Relaxed surfaces of TaFeGe (F-43m)

Miller indices refer to the conventional cell with roughly a = 5.7 Å. A slab's termination, or an adsorbate's site, needn't be the most stable one. Unless it was free, the lattice is the bulk crystal's, which may come from another functional.

A (111) slab (4 Fe, 4 Ge and 4 Ta atoms, net moment 4 μB), relaxed in r2SCAN with the first 6 atoms held:
12
Lattice="4.0592 0 0 -2.0296 3.5153 0 0 0 26.5" pbc="T T F"
Ge 2.03 1.172 10.764
Fe 0 0 11.593
Ta 0 2.344 12.421
Ge 0 0 14.079
Fe 0 2.344 14.907
Ta 2.03 1.172 15.736
Ge 0 2.344 7.763
Fe 2.03 1.172 8.199
Ta 0 0 9.173
Ge 0 2.344 17.377
Fe 2.03 1.172 18.237
Ta 0 0 18.908

A (100) slab (8 Fe, 8 Ge and 8 Ta atoms, net moment 7.8 μB), relaxed in r2SCAN:
24
Lattice="5.7405 0 0 0 5.7405 0 0 0 26.3811" pbc="T T F"
Fe 1.435 4.305 7.512
Ge 0.03 2.9 8.921
Ge 2.84 5.71 8.921
Ta 5.659 0.081 8.989
Ta 2.952 2.789 8.989
Fe 1.435 1.435 10.304
Fe 4.305 4.305 10.304
Ge 0 0 11.78
Ta 0.002 2.873 11.79
Ge 2.87 2.871 11.78
Ta 2.868 5.738 11.79
Fe 4.305 1.435 13.189
Fe 1.435 4.305 13.192
Ge 2.871 0 14.601
Ta 5.738 0.002 14.591
Ge 0 2.87 14.601
Ta 2.873 2.868 14.591
Fe 1.435 1.435 16.077
Fe 4.305 4.305 16.077
Ta 0.081 2.952 17.392
Ta 2.789 5.659 17.392
Ge 5.71 0.03 17.46
Ge 2.9 2.84 17.46
Fe 4.305 1.435 18.869

A (110) slab (6 Fe, 6 Ge and 6 Ta atoms, net moment 6.1 μB), relaxed in r2SCAN:
18
Lattice="4.0592 0 0 0 5.7405 0 0 0 25.0479" pbc="T T F"
Fe 2.03 1.457 7.375
Ge 0 2.816 7.525
Ta 0 5.58 7.581
Ge 2.03 0.034 9.501
Ta 2.03 2.903 9.496
Fe 0 4.365 9.483
Ta 0 0.023 11.496
Fe 2.03 1.458 11.506
Ge 0 2.892 11.516
Ge 2.03 0.022 13.532
Fe 0 4.328 13.541
Ta 2.03 2.893 13.552
Ge 0 2.904 15.546
Ta 0 0.033 15.552
Fe 2.03 1.495 15.565
Ta 2.03 2.709 17.467
Ge 2.03 5.686 17.523
Fe 0 4.328 17.673

A (331) slab (16 Fe, 16 Ge and 16 Ta atoms, net moment 13.8 μB), relaxed in r2SCAN with the first 20 atoms held:
48
Lattice="8.1183 0 0 2.0296 8.8468 0 0 0 25.4357" pbc="T T F"
Ge 4.059 3.725 10.742
Ge 8.118 3.725 10.742
Fe 2.03 2.328 11.072
Fe 6.089 2.328 11.072
Ta 4.059 0.931 11.401
Ta 8.118 0.931 11.401
Ge 2.03 6.984 12.059
Ge 6.089 6.984 12.059
Fe 4.059 5.587 12.389
Fe 8.118 5.587 12.389
Ta 2.03 4.191 12.718
Ta 6.089 4.191 12.718
Ge 2.03 1.397 13.376
Ge 6.089 1.397 13.376
Fe 0 0 13.706
Fe 4.059 0 13.706
Ta 4.059 7.45 14.035
Ta 8.118 7.45 14.035
Ge 4.059 4.656 14.693
Ge 8.118 4.656 14.693
Fe 8.127 4.402 8.324
Fe 4.051 4.74 8.299
Ge 1.962 5.829 8.378
Ge 6.157 5.787 8.363
Ta 8.121 1.746 8.814
Ta 2.278 3.131 8.848
Ta 5.83 3.121 8.849
Ge 2.088 0.383 9.504
Ge 6.028 0.381 9.502
Fe 6.089 7.893 9.532
Fe 2.024 7.907 9.609
Ta 4.056 6.482 10.148
Ta 8.117 6.475 10.121
Fe 2.028 3.292 15.022
Fe 6.081 3.284 15.06
Ta 4.059 1.84 15.292
Ta 8.12 1.846 15.286
Ge 6.106 7.87 15.947
Ge 2.021 7.874 15.954
Fe 8.104 6.467 16.332
Fe 4.076 6.629 16.487
Ta 6.144 5.026 16.641
Ta 1.994 5.074 16.589
Ge 6.088 2.265 17.298
Ge 2.029 2.527 17.33
Ta 8.123 8.397 17.647
Fe 3.91 0.914 17.671
Fe 8.266 0.92 17.673

A (210) slab (16 Fe, 16 Ge and 16 Ta atoms, net moment 12.7 μB), relaxed in r2SCAN:
48
Lattice="5.7405 0 0 0 12.8362 0 0 0 25.169" pbc="T T F"
Ge 3.459 4.306 7.786
Fe 4.331 2.128 8.019
Fe 1.263 8.472 8.017
Ge 2.986 0.157 8.634
Ta 0.065 0.269 8.82
Ge 5.696 6.401 8.81
Ta 2.786 6.573 8.883
Ta 1.568 10.852 9.049
Fe 1.43 4.491 9.19
Fe 4.432 10.932 9.23
Ta 2.93 2.581 10.052
Ge 0.062 2.655 10.074
Ta 0.035 8.855 10.133
Ge 3.035 9.004 10.128
Fe 1.481 0.629 10.63
Fe 4.277 7.031 10.688
Ta 0.021 5.137 11.33
Ge 2.876 5.141 11.331
Ge 0.089 11.582 11.342
Ta 3.015 11.616 11.346
Fe 4.311 3.222 11.933
Fe 1.514 9.669 11.885
Ta 0.005 1.294 12.545
Ge 2.903 1.322 12.543
Ge 0.033 7.664 12.626
Ta 2.876 7.692 12.624
Fe 1.441 5.764 13.236
Fe 4.385 12.153 13.284
Ge 0.006 3.845 13.838
Ta 2.891 3.848 13.839
Ta 0.145 10.206 13.823
Ge 2.959 10.239 13.827
Fe 1.407 1.955 14.481
Fe 4.352 8.357 14.539
Ta 2.905 0.13 15.036
Ge 0.165 12.818 15.041
Ge 2.932 6.33 15.095
Ta 0.06 6.404 15.117
Fe 1.562 10.89 15.939
Fe 4.301 4.495 15.979
Ta 4.438 10.969 16.12
Ta 5.656 2.413 16.286
Ta 2.935 8.716 16.349
Ge 2.826 2.584 16.359
Ge 0.116 8.828 16.535
Fe 4.134 0.514 17.152
Fe 1.461 6.858 17.15
Ge 0.589 4.679 17.383

A (311) slab (18 Fe, 18 Ge and 18 Ta atoms, net moment 11.5 μB), relaxed in r2SCAN with the first 21 atoms held:
54
Lattice="7.0307 0 0 3.5153 11.6591 0 0 0 25.285" pbc="T T F"
Fe 2.344 3.533 10.912
Fe 3.515 7.419 10.912
Fe 4.687 11.306 10.912
Ge 5.859 0.353 11.344
Ge 7.031 4.24 11.344
Ge 8.202 8.126 11.344
Ta 1.172 1.767 12.21
Ta 2.344 5.653 12.21
Ta 3.515 9.539 12.21
Fe 5.859 2.473 12.643
Fe 7.031 6.359 12.643
Fe 8.202 10.246 12.643
Ge 3.515 3.18 13.075
Ge 4.687 7.066 13.075
Ge 5.859 10.952 13.075
Ta 4.687 0.707 13.941
Ta 5.859 4.593 13.941
Ta 7.031 8.479 13.941
Fe 2.344 1.413 14.373
Fe 3.515 5.3 14.373
Fe 4.687 9.186 14.373
Fe 1.506 1.658 7.492
Ge 6.312 2.336 8.217
Ge 7.384 6.282 8.245
Ge 8.533 10.122 8.242
Ta 1.428 3.907 8.837
Ta 3.701 11.493 8.842
Ta 2.554 7.722 8.875
Fe 4.727 0.692 9.028
Fe 5.924 4.577 9.041
Fe 7.09 8.462 9.071
Ge 2.43 1.388 9.744
Ge 3.635 5.279 9.711
Ge 4.804 9.137 9.722
Ta 4.693 2.83 10.535
Ta 5.866 6.701 10.535
Ta 7.031 10.606 10.545
Ge 9.371 9.916 14.746
Ge 7.029 2.128 14.753
Ge 8.294 5.954 14.754
Ta 2.312 3.478 15.62
Ta 4.644 11.348 15.617
Ta 5.969 6.681 15.712
Ta 3.39 7.501 15.682
Fe 5.844 0.361 16.115
Fe 8.109 8.146 16.117
Fe 6.987 4.272 16.183
Ge 3.461 1.071 16.482
Ge 4.49 4.814 16.645
Ge 5.716 9.031 16.684
Ta 5.809 2.409 17.216
Ta 8.14 10.315 17.188
Fe 3.407 3.067 17.895
Fe 5.809 11.108 17.893
